Relaxed structures from a DFT study of H on N's site at the threading screw (c-type) dislocation in GaN (P63mc)

They can include metastable forms and reference structures, such as a clean host or a free molecule. Learned potentials proposed many of the starting structures, and made any amorphous part.

The defect in the dipole's cell (Ga336HN335, charge +1, net moment 1 μB), relaxed in r2SCAN:
672
Lattice="17.5781 -19.2567 2.5678 20.6375 19.2567 -2.5087 0 0 10.3674" pbc="T T T"
N 15.391 13.279 -1.369
N 16.968 10.529 -1.331
N 23.313 10.564 -1.305
N 24.899 13.327 -1.29
N 20.139 10.552 -1.24
N 18.552 13.309 -1.173
N 21.726 13.322 -1.153
N 23.302 16.09 -0.982
Ga 13.746 8.692 -0.914
Ga 26.518 8.728 -0.893
N 20.131 16.077 -0.928
Ga 15.349 11.433 -0.786
Ga 15.339 5.947 -0.661
Ga 24.906 5.994 -0.692
Ga 16.939 8.696 -0.68
Ga 23.323 8.73 -0.673
Ga 24.926 11.475 -0.733
Ga 20.131 8.715 -0.599
Ga 18.538 11.452 -0.609
Ga 21.732 11.468 -0.594
Ga 18.534 5.961 -0.515
Ga 21.723 5.978 -0.523
Ga 16.944 14.19 -0.548
Ga 23.328 14.218 -0.503
Ga 23.308 3.24 -0.368
Ga 20.136 14.204 -0.445
Ga 16.945 3.211 -0.336
Ga 20.131 3.223 -0.293
N 4.252 3.243 -0.248
Ga 18.544 16.938 -0.207
Ga 21.721 16.959 -0.21
Ga 12.196 0.46 0.015
Ga 15.379 0.465 -0.017
Ga 18.558 0.468 -0.011
Ga 21.725 0.479 -0.013
N 32.805 3.195 0.043
N 7.497 3.234 0.057
N 9.266 0.389 0.231
Ga 2.641 2.289 0.239
Ga 23.372 -2.269 0.357
Ga 5.833 2.288 0.354
Ga 34.468 2.262 0.418
N 28.227 -3.241 0.496
Ga 13.822 -2.286 0.474
N 9.053 5.956 0.499
N 31.224 5.955 0.479
Ga 26.557 -2.267 0.593
Ga 31.25 2.225 0.691
N 29.567 3.191 0.664
N 10.62 8.715 0.694
N 29.655 8.727 0.733
Ga 24.975 -5.025 0.767
N 8.949 -3.149 0.773
N 10.739 3.217 0.804
N 7.431 -5.929 0.917
Ga 12.242 -5.026 0.902
Ga 10.634 -2.245 0.933
Ga 9.052 2.387 0.87
Ga 7.396 5.035 0.871
Ga 32.868 5.018 0.854
N 28.058 5.966 0.926
N 12.219 5.95 0.969
N 13.788 8.707 1.041
Ga 10.65 -7.773 1.138
Ga 26.562 -7.792 1.076
Ga 8.986 7.784 1.147
N 26.482 8.734 1.062
Ga 28.138 -5.042 1.198
N 31.429 -3.247 1.209
N 15.38 11.461 1.167
N 24.898 11.497 1.222
N 5.819 -3.166 1.317
N 26.417 3.242 1.295
Ga 29.703 5.024 1.312
N 15.365 5.925 1.295
N 24.873 5.985 1.26
N 16.955 8.696 1.273
N 23.301 8.733 1.28
N 18.547 11.467 1.344
Ga 9.065 -4.986 1.36
N 13.795 3.139 1.432
Ga 10.581 5.026 1.388
N 18.54 5.939 1.439
N 21.712 5.958 1.431
N 20.129 8.712 1.354
N 21.72 11.484 1.359
N 16.972 14.224 1.405
Ga 7.478 -7.772 1.495
Ga 29.735 -7.807 1.451
Ga 29.789 -2.307 1.521
Ga 12.16 7.79 1.536
Ga 28.112 7.809 1.539
N 20.136 14.235 1.509
N 23.309 14.252 1.451
N 34.541 -3.181 1.558
N 16.961 3.168 1.621
N 23.296 3.2 1.588
Ga 31.336 -5.097 1.716
N 7.167 -0.372 1.662
N 27.875 0.512 1.664
N 20.133 3.185 1.663
Ga 13.749 10.543 1.654
Ga 26.522 10.569 1.712
N 18.552 16.987 1.747
N 21.718 16.999 1.745
Ga 5.88 -5.033 1.785
N 4.175 -0.392 1.81
Ga 28.031 2.403 1.818
Ga 26.492 5.099 1.799
Ga 15.34 7.785 1.84
Ga 24.916 7.83 1.84
Ga 7.402 -2.253 1.887
N 1.045 -0.415 1.867
N 32.956 -0.406 1.919
N 36.117 -0.429 1.947
N 15.405 0.394 1.938
N 18.57 0.419 1.945
N 21.734 0.43 1.944
N 24.876 0.434 1.896
Ga 13.746 5.028 1.864
Ga 16.942 10.533 1.9
Ga 23.329 10.567 1.926
Ga 15.354 13.275 1.863
Ga 24.932 13.318 1.938
H 28.771 0.128 1.957
N 12.247 0.29 1.97
Ga 12.225 2.219 2.049
Ga 18.535 7.794 1.995
Ga 21.728 7.811 1.994
Ga 20.136 10.548 1.991
Ga 16.94 5.043 2.091
Ga 23.316 5.073 2.067
Ga 18.544 13.282 2.057
Ga 21.736 13.301 2.077
Ga 4.259 -2.281 2.193
N 20.199 -2.329 2.244
Ga 32.934 -2.332 2.205
Ga 24.893 2.331 2.243
N 2.626 2.351 2.195
Ga 20.131 5.055 2.151
Ga 23.332 16.054 2.246
N 15.398 -16.035 2.328
N 18.614 -16.023 2.261
N 17.01 -2.34 2.266
N 23.397 -2.321 2.317
Ga 8.809 0.345 2.306
Ga 15.372 2.287 2.309
N 5.809 2.381 2.303
Ga 20.14 16.034 2.302
N 13.833 -2.364 2.425
Ga 18.548 2.3 2.383
Ga 21.724 2.313 2.373
N 34.454 2.326 2.384
N 17.001 -13.293 2.509
N 20.213 -13.284 2.512
N 18.61 -5.075 2.473
N 21.81 -5.066 2.519
N 18.607 -10.551 2.604
N 17.008 -7.818 2.624
N 20.212 -7.809 2.609
N 15.416 -5.085 2.576
N 26.616 -2.315 2.558
Ga 2.621 0.462 2.599
Ga 5.727 0.475 2.586
N 13.787 -13.301 2.663
N 23.428 -13.284 2.69
N 15.4 -10.559 2.684
N 21.817 -10.544 2.68
N 23.416 -7.798 2.747
N 25.011 -5.046 2.723
Ga 13.84 -0.462 2.745
Ga 16.993 -0.456 2.688
Ga 20.156 -0.448 2.684
Ga 23.312 -0.43 2.697
Ga 26.425 -0.413 2.683
Ga 34.591 0.431 2.737
Ga 37.699 0.451 2.69
N 31.24 2.365 2.663
Ga 17.026 -16.975 2.819
N 13.81 -7.822 2.791
N 8.966 2.272 2.826
N 7.424 5.063 2.824
N 32.846 5.08 2.812
N 12.197 -10.546 2.91
N 25.02 -10.54 2.913
N 12.23 -5.094 2.855
N 10.678 -2.423 2.893
Ga 31.759 0.613 2.944
N 26.611 -7.772 3.034
Ga 18.607 -3.205 2.964
Ga 21.79 -3.193 2.995
Ga 4.211 3.216 2.979
Ga 15.421 -14.227 3.136
Ga 18.612 -14.22 3.065
Ga 21.798 -14.216 3.148
N 10.609 -7.775 3.095
Ga 15.439 -3.214 3.057
Ga 10.718 -0.536 3.103
N 9.032 7.771 3.104
Ga 17.017 -11.472 3.238
Ga 20.204 -11.464 3.238
Ga 17.024 -5.965 3.195
Ga 20.205 -5.954 3.171
N 28.218 -4.99 3.155
Ga 24.984 -3.166 3.161
Ga 15.429 -8.723 3.338
Ga 18.613 -8.714 3.251
Ga 21.798 -8.705 3.316
Ga 23.39 -5.941 3.297
N 9.011 -4.993 3.321
Ga 7.381 3.183 3.27
Ga 32.9 3.23 3.256
N 10.626 4.974 3.349
N 29.644 5.034 3.274
Ga 13.826 -11.473 3.389
Ga 23.388 -11.461 3.399
N 29.783 -7.777 3.409
Ga 13.851 -5.978 3.377
Ga 12.301 -3.243 3.358
Ga 24.98 -8.699 3.532
N 7.433 -7.756 3.452
N 29.92 -2.185 3.487
N 12.202 7.756 3.494
N 28.069 7.799 3.496
Ga 12.238 -8.708 3.567
Ga 26.567 -5.92 3.6
N 13.787 10.533 3.609
Ga 10.648 -11.469 3.681
Ga 10.655 -5.936 3.722
N 5.846 -4.981 3.743
N 31.392 -5.031 3.668
Ga 28.206 -3.128 3.676
Ga 8.98 5.928 3.724
Ga 31.289 5.956 3.711
N 26.488 10.566 3.668
N 7.431 -2.172 3.847
N 27.932 2.386 3.754
N 13.792 4.987 3.822
N 26.442 5.084 3.754
N 15.372 7.767 3.795
N 24.886 7.821 3.794
N 15.375 13.307 3.813
Ga 9.063 -8.695 3.898
Ga 28.149 -8.705 3.869
Ga 29.633 3.229 3.907
N 18.547 7.783 3.948
N 21.719 7.8 3.948
Ga 10.571 8.701 3.921
N 16.961 10.54 3.853
N 20.135 10.556 3.944
N 23.309 10.57 3.879
N 24.897 13.329 3.894
Ga 29.736 -5.95 4.048
Ga 9.082 -3.166 3.978
N 12.239 2.176 3.994
Ga 10.565 3.139 3.996
N 16.96 5.013 4.045
N 23.295 5.047 4.021
Ga 29.702 8.723 3.961
N 18.544 13.315 4.011
N 21.721 13.327 4.031
Ga 7.48 -5.93 4.144
N 4.259 -2.233 4.149
N 20.131 5.029 4.104
N 32.995 -2.263 4.158
N 24.862 2.294 4.199
Ga 12.151 5.932 4.196
Ga 28.101 5.98 4.15
N 23.296 16.092 4.202
N 15.377 2.246 4.263
N 18.55 2.264 4.337
N 21.715 2.276 4.327
Ga 13.746 8.698 4.269
Ga 26.518 8.733 4.29
N 20.117 16.083 4.258
Ga 31.348 -3.234 4.409
Ga 15.341 11.451 4.394
Ga 5.902 -3.177 4.542
N 5.854 0.537 4.518
Ga 15.338 5.949 4.522
Ga 24.899 6.011 4.496
Ga 16.935 8.703 4.502
Ga 23.319 8.737 4.513
Ga 24.925 11.478 4.451
N 16.971 -0.494 4.642
N 20.15 -0.484 4.638
N 26.407 -0.45 4.634
Ga 29.882 -0.524 4.639
N 2.656 0.502 4.551
N 37.697 0.491 4.643
Ga 26.456 3.312 4.552
Ga 20.128 8.718 4.585
Ga 18.533 11.457 4.575
Ga 21.728 11.472 4.591
Ga 16.935 14.199 4.637
N 13.773 -0.511 4.701
N 23.307 -0.475 4.653
N 34.545 0.476 4.691
Ga 27.95 0.643 4.717
Ga 13.739 3.199 4.655
Ga 18.532 5.964 4.669
Ga 21.72 5.982 4.661
Ga 20.13 14.209 4.739
Ga 23.325 14.22 4.681
N 17.014 -16.921 4.777
Ga 34.534 -3.246 4.782
N 31.498 0.481 4.782
Ga 16.945 3.212 4.848
Ga 23.305 3.248 4.816
N 18.597 -3.23 4.919
Ga 7.511 -0.404 4.901
N 4.254 3.243 4.936
Ga 20.131 3.226 4.892
N 18.607 -14.175 5.02
N 15.39 -3.236 5.013
N 21.805 -3.222 4.951
Ga 4.27 -0.45 5.045
Ga 18.524 16.948 4.976
Ga 21.713 16.962 4.975
N 15.406 -14.184 5.092
N 21.805 -14.164 5.101
N 17.004 -5.97 5.149
N 20.213 -5.964 5.125
N 25.026 -3.206 5.123
Ga 1.081 -0.466 5.1
N 10.465 -0.407 5.084
Ga 24.87 0.52 5.138
N 17.006 -11.445 5.192
N 20.211 -11.436 5.191
N 18.61 -8.705 5.204
Ga 33.017 -0.553 5.218
Ga 36.137 -0.487 5.191
Ga 12.196 0.461 5.199
Ga 15.379 0.465 5.167
Ga 18.559 0.469 5.175
Ga 21.726 0.484 5.176
N 7.498 3.233 5.241
N 32.84 3.226 5.213
N 13.804 -11.447 5.344
N 15.404 -8.709 5.292
N 21.818 -8.701 5.27
N 13.795 -5.967 5.334
N 23.424 -5.957 5.254
N 12.165 -3.209 5.321
N 23.414 -11.443 5.353
N 9.265 0.388 5.416
Ga 2.644 2.289 5.423
Ga 18.615 -16.047 5.489
N 12.199 -8.705 5.524
N 25.021 -8.709 5.488
Ga 17.003 -2.286 5.495
Ga 20.19 -2.281 5.472
Ga 23.379 -2.262 5.541
Ga 5.834 2.288 5.538
Ga 15.437 -16.056 5.555
N 10.608 -11.464 5.639
N 26.627 -5.944 5.557
N 28.286 -3.154 5.642
Ga 34.486 2.267 5.604
Ga 17.018 -13.3 5.738
Ga 20.2 -13.292 5.741
N 10.59 -5.938 5.682
Ga 18.609 -5.037 5.703
Ga 21.796 -5.029 5.748
Ga 13.823 -2.285 5.657
N 9.053 5.953 5.683
N 31.233 5.956 5.668
Ga 18.61 -10.543 5.834
N 28.199 -8.722 5.826
Ga 20.205 -7.787 5.839
Ga 15.424 -5.04 5.806
Ga 26.575 -2.241 5.763
N 29.619 3.181 5.844
Ga 13.839 -13.297 5.89
Ga 23.381 -13.297 5.916
Ga 15.425 -10.547 5.914
Ga 21.796 -10.539 5.909
N 9.02 -8.7 5.854
Ga 17.018 -7.793 5.855
Ga 31.313 2.277 5.924
N 10.619 8.707 5.877
N 29.656 8.725 5.917
Ga 13.833 -7.792 6.021
Ga 23.391 -7.782 5.975
N 29.789 -5.951 6.001
Ga 24.979 -5.012 5.954
N 8.948 -3.147 5.957
N 10.739 3.216 5.988
Ga 12.239 -10.543 6.138
Ga 24.981 -10.548 6.139
N 7.431 -5.926 6.101
Ga 12.243 -5.024 6.086
Ga 10.634 -2.244 6.117
Ga 9.052 2.385 6.053
Ga 7.396 5.034 6.054
Ga 32.883 5.03 6.054
N 28.069 5.954 6.106
N 12.22 5.947 6.153
N 13.79 8.699 6.224
N 26.486 8.727 6.246
Ga 10.65 -7.77 6.322
Ga 26.568 -7.777 6.258
Ga 8.985 7.78 6.33
N 15.387 11.446 6.348
Ga 28.148 -4.989 6.359
N 31.353 -3.155 6.366
N 24.899 5.955 6.45
N 24.9 11.494 6.406
Ga 9.064 -4.985 6.544
N 5.816 -3.165 6.501
N 26.503 3.167 6.505
Ga 29.709 5.014 6.501
N 15.368 5.922 6.479
N 16.959 8.69 6.456
N 20.134 8.707 6.538
N 23.31 8.722 6.466
N 18.55 11.464 6.528
N 21.723 11.48 6.544
Ga 29.734 -7.791 6.635
N 13.797 3.137 6.616
Ga 10.581 5.024 6.572
N 18.546 5.934 6.623
N 21.724 5.948 6.616
N 16.975 14.223 6.592
N 23.311 14.251 6.635
Ga 7.478 -7.769 6.679
N 34.515 -3.173 6.741
Ga 12.16 7.786 6.72
Ga 28.114 7.8 6.723
N 20.138 14.234 6.692
Ga 29.709 -2.259 6.831
N 7.165 -0.372 6.846
N 29.593 -0.299 6.805
N 28.24 0.313 6.81
N 16.967 3.165 6.805
N 20.147 3.179 6.847
N 23.328 3.18 6.773
Ga 13.754 10.532 6.837
Ga 31.32 -5.041 6.875
Ga 26.524 10.564 6.896
N 18.552 16.987 6.929
N 21.719 16.999 6.928
Ga 5.879 -5.031 6.969
N 4.169 -0.392 6.995
Ga 28.132 2.25 6.985
Ga 13.748 5.026 7.048
Ga 26.526 5.055 6.985
Ga 15.343 7.78 7.023
Ga 24.926 7.812 7.023
Ga 15.367 13.252 7.043
Ga 7.4 -2.253 7.072
N 1.029 -0.412 7.054
N 36.069 -0.418 7.144
N 15.41 0.393 7.122
N 18.584 0.417 7.13
N 21.771 0.422 7.132
N 24.984 0.401 7.097
Ga 16.948 10.524 7.083
Ga 23.333 10.56 7.109
Ga 24.933 13.316 7.122
N 32.859 -0.404 7.16
N 12.249 0.29 7.153
Ga 12.227 2.218 7.233
Ga 18.54 7.789 7.178
Ga 21.734 7.804 7.178
Ga 20.14 10.544 7.175
Ga 18.547 13.28 7.24
Ga 16.944 5.04 7.275
Ga 20.138 5.05 7.335
Ga 23.33 5.057 7.251
Ga 21.739 13.299 7.26
N 18.618 -16.022 7.445
Ga 4.256 -2.28 7.377
N 17.014 -2.34 7.45
N 20.206 -2.329 7.427
Ga 32.901 -2.323 7.402
Ga 24.933 2.303 7.431
N 2.622 2.351 7.379
Ga 23.332 16.054 7.429
N 15.411 -16.03 7.51
N 23.413 -2.331 7.499
Ga 8.807 0.344 7.491
Ga 15.376 2.286 7.493
N 5.808 2.381 7.487
Ga 20.141 16.034 7.484
N 13.835 -2.364 7.609
Ga 18.556 2.298 7.567
Ga 21.742 2.306 7.558
N 34.44 2.328 7.561
N 17.004 -13.291 7.693
N 20.215 -13.283 7.696
N 18.612 -5.074 7.657
N 21.811 -5.066 7.703
N 26.656 -2.375 7.739
N 13.796 -13.292 7.847
N 18.608 -10.55 7.788
N 17.009 -7.816 7.808
N 20.212 -7.809 7.792
N 15.417 -5.084 7.759
Ga 2.611 0.462 7.782
Ga 5.723 0.475 7.77
N 23.427 -13.286 7.873
N 15.403 -10.556 7.868
N 21.816 -10.545 7.863
N 23.414 -7.801 7.93
N 25.011 -5.056 7.908
Ga 13.843 -0.462 7.928
Ga 17 -0.456 7.871
Ga 26.585 -0.464 7.867
Ga 20.175 -0.449 7.867
Ga 23.365 -0.44 7.879
Ga 31.22 0.42 7.93
Ga 34.482 0.435 7.92
Ga 37.668 0.451 7.873
N 31.218 2.328 7.89
Ga 17.034 -16.974 8.006
N 13.811 -7.821 7.975
N 12.231 -5.094 8.038
N 8.966 2.271 8.009
N 32.838 5.042 8.009
N 7.423 5.062 8.007
N 12.199 -10.544 8.095
N 25.018 -10.546 8.095
Ga 18.612 -3.204 8.148
N 10.679 -2.423 8.077
Ga 18.614 -14.219 8.25
N 26.606 -7.791 8.214
Ga 15.441 -3.213 8.241
Ga 21.798 -3.193 8.178
Ga 4.208 3.215 8.162
Ga 15.426 -14.224 8.323
Ga 21.798 -14.217 8.331
N 10.609 -7.776 8.279
N 28.215 -5.046 8.322
Ga 24.999 -3.174 8.347
Ga 10.718 -0.536 8.286
N 9.03 7.768 8.288
Ga 17.018 -11.47 8.423
Ga 20.204 -11.464 8.422
Ga 18.613 -8.713 8.435
Ga 17.025 -5.963 8.379
Ga 20.206 -5.953 8.354
Ga 32.86 3.161 8.448
Ga 15.43 -8.721 8.522
Ga 21.797 -8.706 8.499
Ga 23.389 -5.944 8.481
N 9.011 -4.993 8.504
Ga 12.301 -3.243 8.542
Ga 7.38 3.181 8.453
N 10.625 4.972 8.533
N 29.628 5.012 8.462
Ga 13.83 -11.468 8.575
Ga 23.386 -11.464 8.582
N 7.434 -7.758 8.636
N 29.785 -7.796 8.592
Ga 13.852 -5.977 8.561
Ga 24.976 -8.708 8.715
N 12.202 7.752 8.678
N 28.067 7.789 8.68
Ga 12.238 -8.707 8.752
Ga 26.562 -5.946 8.779
N 31.41 -5.076 8.831
N 29.926 -2.372 8.758
N 13.79 10.524 8.793
Ga 10.649 -11.468 8.867
Ga 10.655 -5.936 8.906
N 5.846 -4.982 8.927
Ga 28.199 -3.231 8.916
N 26.455 5.046 8.936
Ga 8.979 5.926 8.907
Ga 31.283 5.935 8.888
N 26.488 10.562 8.851
N 7.431 -2.172 9.03
N 27.944 2.234 8.953
N 13.792 4.985 9.006
N 15.374 7.763 8.979
N 24.892 7.806 8.976
Ga 9.063 -8.697 9.082
Ga 28.147 -8.715 9.052
Ga 29.618 3.194 9.073
N 18.55 7.778 9.131
N 21.722 7.795 9.131
Ga 10.569 8.695 9.105
Ga 29.7 8.716 9.144
Ga 29.745 -5.974 9.225
Ga 9.082 -3.166 9.161
N 12.238 2.175 9.178
Ga 10.563 3.137 9.179
N 16.961 5.011 9.229
N 23.298 5.036 9.203
Ga 7.48 -5.932 9.328
N 4.259 -2.233 9.332
N 20.133 5.026 9.288
Ga 28.099 5.97 9.337
N 32.988 -2.278 9.353
N 15.377 2.245 9.446
N 24.857 2.269 9.38
Ga 12.151 5.93 9.38
N 18.55 2.263 9.521
N 21.715 2.271 9.51
Ga 31.389 -3.318 9.621
Ga 5.902 -3.177 9.725
N 2.653 0.502 9.734
N 5.853 0.537 9.702
Ga 26.47 3.262 9.714
N 16.97 -0.495 9.825
N 20.148 -0.487 9.82
N 23.301 -0.489 9.828
N 26.399 -0.515 9.816
N 37.686 0.49 9.825
Ga 13.738 3.198 9.839
Ga 29.843 -0.795 9.919
N 13.772 -0.512 9.884
N 31.336 0.419 9.937
N 34.52 0.481 9.871
N 17.007 -16.921 9.961
Ga 34.538 -3.244 9.969
Ga 27.959 0.532 10.039
N 18.594 -3.231 10.103
N 21.799 -3.227 10.135
Ga 7.511 -0.403 10.084
N 18.605 -14.177 10.204
N 15.389 -3.237 10.197
Ga 4.268 -0.45 10.228
N 15.402 -14.19 10.277
N 21.803 -14.165 10.285
N 17.003 -5.972 10.333
N 20.21 -5.967 10.309
N 25.011 -3.225 10.308
Ga 1.075 -0.464 10.28
Ga 32.943 -0.507 10.303
N 10.464 -0.408 10.267
Ga 24.869 0.497 10.304
N 17.004 -11.448 10.376
N 20.209 -11.438 10.375
N 18.608 -8.707 10.388
N 23.418 -5.965 10.438
Ga 36.116 -0.485 10.356
N 13.799 -11.458 10.53
N 23.411 -11.447 10.536
N 15.402 -8.713 10.477
N 21.815 -8.704 10.453
N 13.794 -5.969 10.518
N 12.165 -3.21 10.505
Ga 15.42 -16.065 10.737
Ga 18.609 -16.05 10.673
N 12.197 -8.711 10.708
N 25.015 -8.718 10.672
N 26.616 -5.971 10.739
Ga 17.002 -2.287 10.679
Ga 20.187 -2.282 10.655
N 10.605 -11.476 10.823
Ga 17.013 -13.304 10.922
Ga 20.197 -13.294 10.925
N 10.59 -5.94 10.865
Ga 18.607 -5.038 10.887
Ga 21.793 -5.032 10.932
Ga 18.607 -10.546 11.018
N 9.02 -8.705 11.038
N 28.195 -8.731 11.01
Ga 17.016 -7.795 11.038
Ga 20.202 -7.789 11.022
Ga 15.423 -5.042 10.99
Ga 13.827 -13.315 11.073
Ga 23.379 -13.299 11.099
Ga 15.421 -10.553 11.098
Ga 21.794 -10.542 11.093
Ga 13.831 -7.795 11.205
Ga 23.388 -7.787 11.159
N 29.793 -5.971 11.185
Ga 12.236 -10.551 11.321
Ga 24.978 -10.554 11.324
